Relaxed structures: amorphous Si42Sr29Y29 oxide

A learned potential made each cell by melting and quenching, and set its density. DFT then relaxed only the atoms.

A cell of the glass (O50Si13Sr9Y10), relaxed in r2SCAN:
82
Lattice="10.6124 0 0 0 10.6124 0 0 0 10.6124" pbc="T T T"
O 8.243 2.25 0.178
O 8.493 7.473 0.198
Y 10.559 5.745 0.336
O 3.957 6.675 0.433
Y 3.575 0.919 0.615
Sr 10.488 0.988 0.639
O 6.126 8.093 0.599
Si 7.12 1.253 0.84
O 0.751 7.772 1.038
Si 4.592 7.931 1.26
O 3.952 9.404 1.32
O 7.939 10.535 1.252
Si 7.383 7.239 1.38
O 6.938 5.704 1.518
O 0.359 3.892 1.574
O 1.922 1.808 1.76
O 6.539 2.174 2.083
Sr 8.506 3.983 2.316
Si 1.58 3.243 2.439
Si 0.512 7.583 2.646
O 10.132 6.259 2.793
O 4.791 7.493 2.802
O 7.698 7.965 2.818
O 9.494 1.424 2.965
O 2.812 4.142 2.952
O 4.323 1.12 3.144
Sr 5.156 5.185 3.341
O 10.303 8.824 3.36
Y 8.446 10.01 3.388
Si 5.81 1.654 3.515
O 1.771 7.459 3.646
Y 4.692 9.461 3.82
O 6.557 0.286 3.946
O 0.883 2.881 3.991
Si 10.257 1.828 4.332
O 7.612 5.154 4.296
O 5.897 2.839 4.591
Y 8.768 6.901 4.624
Sr 1.807 5.335 4.929
O 0.279 0.521 5.05
O 3.036 9.739 5.103
Y 1.038 9.038 5.23
Sr 2.826 1.622 5.265
O 9.227 2.505 5.366
O 8.385 8.978 5.62
O 5.782 8.967 5.715
O 4.037 5.957 5.883
Y 7.613 3.837 5.987
O 0.132 7.039 5.982
Si 7.091 9.188 6.648
O 8.781 5.638 6.812
O 3.439 3.575 6.907
Si 4.362 4.906 7.066
Sr 3.986 8.308 7.14
O 5.907 4.461 7.244
O 0.753 4.805 7.203
Si 10.325 6.038 7.253
Sr 9.68 0.896 7.388
O 1.613 1.508 7.506
O 1.324 9.562 7.498
O 7.25 10.574 7.517
O 3.802 0.03 7.898
O 6.943 8.111 7.918
Si 2.229 0.176 8.199
Sr 5.423 1.863 8.232
O 8.007 2.898 8.196
Y 1.919 3.39 8.647
O 4.097 5.644 8.563
O 10.309 6.77 8.715
Sr 7.222 5.934 8.922
O 2.598 7.696 9.075
O 10.406 2.58 9.343
O 9.559 10.054 9.449
Si 8.898 3.13 9.512
Y 0.63 8.644 9.481
O 3.558 2.425 9.726
Si 3.096 6.321 9.705
Y 7.556 9.43 9.708
O 1.876 0.029 9.821
O 1.917 5.266 10.039
O 8.866 4.612 10.139
O 5.993 0.775 10.412

A cell of the glass (O47Si13Sr9Y8), relaxed in r2SCAN:
77
Lattice="10.3925 0 0 0 10.3925 0 0 0 10.3925" pbc="T T T"
O 4.634 9.652 0.039
Y 2.382 3.007 0.063
O 3.825 7.056 0.065
O 6.25 3.871 0.336
O 8.703 4.578 0.625
Si 2.41 6.413 0.673
Sr 2.431 9.856 0.976
O 7.958 2.02 1.161
O 2.854 4.94 1.196
O 0.67 1.999 1.339
Si 7.562 3.632 1.25
O 8.362 8.065 1.281
O 3.672 1.764 1.488
Sr 5.187 5.587 1.715
Sr 10.092 6.078 1.873
O 1.969 7.421 1.866
Si 7.596 8.403 2.723
O 6.253 7.535 2.802
Si 0.648 2.515 2.884
O 7.245 3.827 2.88
O 7.441 9.957 2.934
Si 3.588 1.441 3.085
O 0.367 4.08 3.143
Y 7.762 1.55 3.445
O 3.256 10.282 3.411
O 2.173 2.275 3.602
O 9.941 1.693 3.776
O 4.92 1.888 3.912
O 8.558 7.678 3.878
O 4.509 5.471 4.05
Sr 2.434 8.121 4.139
O 0.373 6.564 4.483
O 0.304 9.259 4.542
Sr 2.22 4.652 4.772
Y 5.607 3.842 4.895
Si 9.905 7.893 4.875
Y 6.105 7.058 4.983
Sr 9.11 4.566 5.168
O 7.392 2.635 5.513
O 4.197 7.82 5.714
Y 0.399 0.8 5.776
O 6.945 5.333 5.918
O 6.599 8.829 6.041
Sr 4.629 10.354 6.02
O 8.64 0.655 6.213
O 0.422 3.012 6.322
O 3.996 3.464 6.291
O 9.487 7.918 6.439
O 2.206 0.053 6.9
Si 7.62 1.772 6.882
O 2.109 7.142 6.895
Si 3.681 7.229 7.126
O 6.343 0.952 7.444
Y 8.029 9.299 7.401
O 2.047 4.538 7.629
O 9.883 5.112 7.581
O 4.311 5.757 7.567
Si 0.544 3.879 7.697
Si 3.657 4.226 7.666
O 10.365 0.393 8.156
O 8.199 2.582 8.184
O 4.357 8.272 8.204
Y 0.43 7.144 8.254
Si 1.564 10.361 8.408
Sr 7.597 5.079 8.678
O 4.033 3.422 8.994
O 0.487 3.152 9.137
O 8.67 7.546 9.06
O 1.489 8.921 9.154
O 2.248 0.995 9.461
O 7.81 9.917 9.714
Y 9.48 1.65 9.836
Si 4.762 8.225 9.782
Sr 5.618 1.474 9.915
O 6.302 7.638 9.992
O 1.143 6.203 10.1
Si 7.801 8.363 10.157

A cell of the glass (O50Si13Sr9Y10), relaxed in r2SCAN:
82
Lattice="10.6124 0 0 0 10.6124 0 0 0 10.6124" pbc="T T T"
O 9.176 9.133 0.121
O 3.128 7.564 0.27
Sr 5.695 4.403 0.717
O 0.389 2.435 0.803
Sr 0.458 10.61 0.829
O 7.129 2.364 0.935
Y 9.575 6.955 1.125
O 7.182 10.322 1.301
Y 2.693 5.707 1.65
O 3.291 3.603 1.703
Si 6.535 1.16 1.845
Sr 4.405 8.979 1.803
O 4.974 0.869 1.95
O 7.614 6.081 1.978
O 4.891 6.121 2.296
Sr 9.222 2.93 2.425
O 0.342 5.469 2.383
O 0.021 8.496 2.351
O 2.233 10.073 2.379
Si 6.359 6.523 2.928
Si 1.428 8.872 3.128
Sr 3.082 1.821 3.24
O 10.231 0.798 3.26
O 7.325 1.286 3.273
O 2.458 7.651 3.336
O 6.37 8.119 3.3
Sr 8.459 9.662 3.532
Si 0.616 5.267 3.966
O 2.152 4.861 4.239
O 10.036 4.168 4.432
O 6.344 5.783 4.393
O 4.838 2.821 4.574
O 0.933 9.543 4.594
Si 0.297 0.509 4.711
Y 4.36 4.872 4.948
O 0.2 6.588 4.855
O 1.465 1.561 5.087
Y 6.444 1.664 5.238
O 8.59 8.094 5.346
Y 6.351 7.709 5.616
O 6.175 9.966 5.801
O 9.853 0.5 5.943
O 7.986 3.092 5.87
Si 9.203 4.104 5.875
Si 9.603 7.001 5.888
O 8.729 5.648 6.246
O 4.374 6.82 6.238
Sr 2.189 8.044 6.198
O 10.324 3.848 7.005
O 4.714 4.183 7.107
Y 1.012 1.98 7.22
O 10.396 7.428 7.222
O 5.719 1.625 7.369
O 1.464 10.416 7.559
O 3.099 2.247 7.797
Si 4.613 2.738 7.866
O 6.826 7.932 7.853
Y 5.72 10.023 7.881
Sr 9.701 9.696 7.953
Y 4.241 5.932 8.402
O 2.147 6.77 8.38
O 3.735 9.404 8.404
Y 10.45 5.528 8.608
Si 2.354 10.115 8.877
Sr 7.57 2.435 9.037
O 10.035 1.536 9.069
O 1.096 3.573 9.156
Si 7.156 7.123 9.249
O 7.436 10.543 9.233
O 5.045 2.898 9.436
O 6.184 5.865 9.408
O 8.699 6.719 9.511
O 1.335 8.97 9.601
Si 1.914 7.449 9.849
O 2.456 0.644 9.997
Si 10.473 2.851 9.952
O 9.296 3.977 9.967
O 3.421 5.016 10.162
Y 2.899 2.873 10.313
O 6.696 8.281 10.388
O 0.728 6.521 10.493
Si 7.664 9.606 10.546

A cell of the glass (O47Si13Sr9Y8), relaxed in r2SCAN:
77
Lattice="10.3925 0 0 0 10.3925 0 0 0 10.3925" pbc="T T T"
O 8.632 6.443 0.121
Sr 6.194 5.497 0.508
Y 5.43 9.297 0.527
Si 9.259 10.347 0.514
O 4.529 7.286 0.604
Sr 8.364 2.847 0.666
O 0.278 0.771 0.829
O 2.051 6.416 0.772
Sr 1.737 9.074 0.795
O 2.365 2.445 0.96
Y 4.617 2.385 1.328
O 3.718 10.367 1.495
O 6.375 0.93 1.584
O 8.68 10.233 2.047
O 7.689 4.641 2.217
O 4.715 4.379 2.311
Si 1.672 6.199 2.372
O 0.7 4.934 2.528
O 6.577 8.831 2.519
Sr 8.831 6.859 2.704
Si 7.138 10.377 2.673
Y 0.965 2.655 2.807
O 0.891 7.568 2.775
Si 3.321 0.27 3.073
O 1.723 0.544 3.133
O 9.219 2.739 3.086
O 2.93 5.996 3.4
O 4.174 1.613 3.452
Si 8.185 3.906 3.6
Si 4.439 5.297 3.654
O 5.505 6.518 3.913
O 3.61 9.366 3.976
O 6.845 0.32 4.21
O 6.995 3.326 4.525
O 8.826 5.11 4.511
O 1.682 3.201 4.7
Y 5.548 8.709 4.701
Sr 1.081 9.339 4.863
O 4.406 4.454 5.058
Sr 0.687 5.455 5.196
Y 5.479 2.016 5.276
O 9.725 7.712 5.493
Sr 6.719 5.571 5.875
Si 1.848 2.505 6.142
O 1.257 1.017 6.283
O 7.172 8.079 6.303
O 5.132 10.335 6.281
O 3.445 2.368 6.634
Si 8.775 8.278 6.652
O 2.427 8.817 6.798
O 4.289 6.852 6.961
O 8.899 9.829 7.083
O 1.154 3.585 7.155
Y 3.657 4.649 7.258
O 1.828 6.181 7.255
Si 2.858 7.427 7.45
O 6.843 1.862 7.518
Y 3.307 0.259 7.602
O 5.767 4.21 7.597
Sr 9.642 1.671 7.744
Y 6.68 10.077 7.83
O 9.09 7.397 8.096
Si 6.716 3.213 8.447
O 8.229 3.802 8.635
Sr 0.042 5.123 8.887
O 2.805 7.726 9.116
O 4.891 10.268 9.095
O 1.866 0.828 9.21
O 3.742 5.19 9.474
Si 8.579 7.775 9.628
O 7.136 8.495 9.584
O 8.416 0.712 9.801
O 0.224 2.946 9.892
O 6.078 3.085 9.985
Si 3.355 6.563 10.165
Si 1.287 1.824 10.307
O 9.676 8.836 10.38

A cell of the glass (O50Si13Sr9Y10), relaxed in r2SCAN:
82
Lattice="10.6124 0 0 0 10.6124 0 0 0 10.6124" pbc="T T T"
O 2.179 8.64 0.005
O 4.401 6.605 0.221
Y 7.966 8.636 0.265
Y 9.098 5.488 0.436
O 5.029 1.287 0.615
O 6.861 6.704 0.605
O 10.353 9.56 0.609
Si 8.092 2.531 0.802
O 5.829 8.973 0.943
Y 3.795 9.992 1.07
Y 2.16 6.698 1.249
Si 5.393 7.384 1.316
O 9.435 3.197 1.418
O 0.126 6.122 1.536
Sr 0.92 2.061 1.607
O 5.667 4.358 1.644
O 3.05 3.212 2.083
O 7.32 2.004 2.154
O 3.924 8.05 2.181
Si 10.291 9.445 2.283
O 8.794 8.787 2.44
Y 5.066 2.427 2.603
O 8.118 5.293 2.651
Si 6.5 5.158 2.791
O 5.791 6.646 2.879
O 0.871 8.545 2.904
O 10.321 0.295 2.994
O 3.609 0.362 3.095
O 2.89 5.672 3.087
Si 2.494 4.109 3.317
O 0.88 3.722 3.442
Y 8.698 3.356 3.704
Sr 10.032 6.549 3.808
Sr 7.564 10.46 3.853
O 6.373 4.07 4.019
Y 4.087 7.287 4.341
Si 4.301 0.214 4.589
O 5.477 1.358 4.603
O 3.126 3.562 4.729
O 5.094 9.382 4.748
Sr 1.138 9.985 5
O 8.36 1.764 5.189
O 1.352 5.758 5.281
O 9.518 4.323 5.453
Y 0.955 3.638 5.682
O 5.332 6.202 5.791
O 3.309 0.395 5.869
O 0.045 7.93 5.947
Sr 5.079 3.665 6.066
O 2.673 7.879 6.133
O 0.242 1.445 6.216
O 8.943 10.096 6.194
Si 9.268 1.063 6.325
Si 1.321 6.987 6.27
O 7.793 6.904 6.871
Si 6.215 6.571 7.125
Sr 5.634 9.96 7.208
Sr 8.55 4.497 7.655
Y 9.358 8.343 7.739
O 8.793 1.616 7.845
O 1.661 3.803 7.791
O 1.088 6.444 7.823
O 5.489 7.769 7.931
O 6.159 5.143 7.996
Sr 2.116 1.291 8.129
Sr 3.247 7.569 8.701
O 0.601 9.644 8.651
O 6.414 1.307 8.79
Si 1.183 5.017 8.775
O 7.956 9.835 8.871
Si 7.957 0.83 9.011
O 4.155 0.117 9.063
O 4.391 2.866 9.136
O 10.311 4.667 9.301
Si 4.955 1.435 9.612
O 9.054 7.292 9.642
O 2.256 5.487 9.876
Y 5.432 4.737 10.113
Si 1.028 9.737 10.2
O 7.481 3.649 10.383
O 8.459 1.191 10.506
O 1.774 0.529 10.568

A cell of the glass (O47Si13Sr9Y8), relaxed in r2SCAN:
77
Lattice="10.3925 0 0 0 10.3925 0 0 0 10.3925" pbc="T T T"
Sr 3.592 2.415 0.428
O 5.244 7.645 0.467
Y 8.961 4.395 1.15
O 6.84 4.761 1.173
O 8.894 6.794 1.339
O 4.203 4.864 1.407
O 2.508 7.54 1.429
Si 2.427 9.153 1.374
O 3.754 10.021 1.385
O 8.972 9.411 1.452
O 6.399 0.374 1.764
Sr 0.039 1.08 1.805
O 8.176 2.189 2.006
Si 5.601 4.455 2.129
O 2.048 2.215 2.251
O 5.518 2.761 2.299
Y 5.422 8.785 2.283
Si 8.727 8.066 2.355
Si 6.76 1.684 2.619
O 1.417 9.597 2.595
O 10.129 4.174 2.894
O 7.315 8.01 3.122
Sr 2.917 6.205 3.537
O 9.922 7.987 3.506
O 5.785 4.925 3.647
Si 2.365 2.53 3.783
Si 0.521 9.2 3.949
O 3.23 3.88 4.034
O 4.532 7.981 4.073
O 10.085 0.17 4.246
O 6.803 1.579 4.232
Si 0.029 4.188 4.471
O 3.241 1.443 4.609
O 0.987 2.816 4.705
Y 5.072 3.043 4.88
O 0.817 5.546 4.9
Sr 6.522 6.751 5.079
O 1.492 8.584 5.098
Y 8.762 1.562 5.389
O 9.129 3.786 5.396
Sr 3.853 9.721 5.633
O 4.958 4.749 6.281
Y 0.648 7.027 6.474
O 4.749 1.686 6.749
O 8.999 7.586 6.741
O 6.506 8.728 6.655
Sr 2.224 2.777 7.049
O 8.733 10.209 7.043
O 7.273 2.374 7.058
O 10.175 1.869 7.274
Si 7.978 8.721 7.301
O 0.637 4.702 7.473
O 7.16 5.234 7.748
Si 5.867 2.081 7.841
Si 5.56 4.915 7.759
O 0.803 9.771 7.845
Y 8.885 3.838 7.866
Si 9.954 0.444 7.988
O 3.26 9.216 8.053
O 5.309 3.48 8.579
O 4.891 6.119 8.599
O 1.466 6.824 8.699
Si 2.147 10.077 8.799
O 2.422 1.253 8.939
O 7.843 8.617 8.924
Sr 5.374 9.101 8.927
Si 0.956 5.283 8.964
O 6.028 1.04 9.079
O 9.665 0.403 9.553
O 2.137 4.481 9.719
O 9.866 5.342 9.65
O 8.558 2.944 9.833
Sr 7.089 6.477 9.928
Sr 10.052 8.144 9.992
Y 3.513 6.294 10.269
O 1.685 9.521 10.318
Y 7.781 0.998 10.387
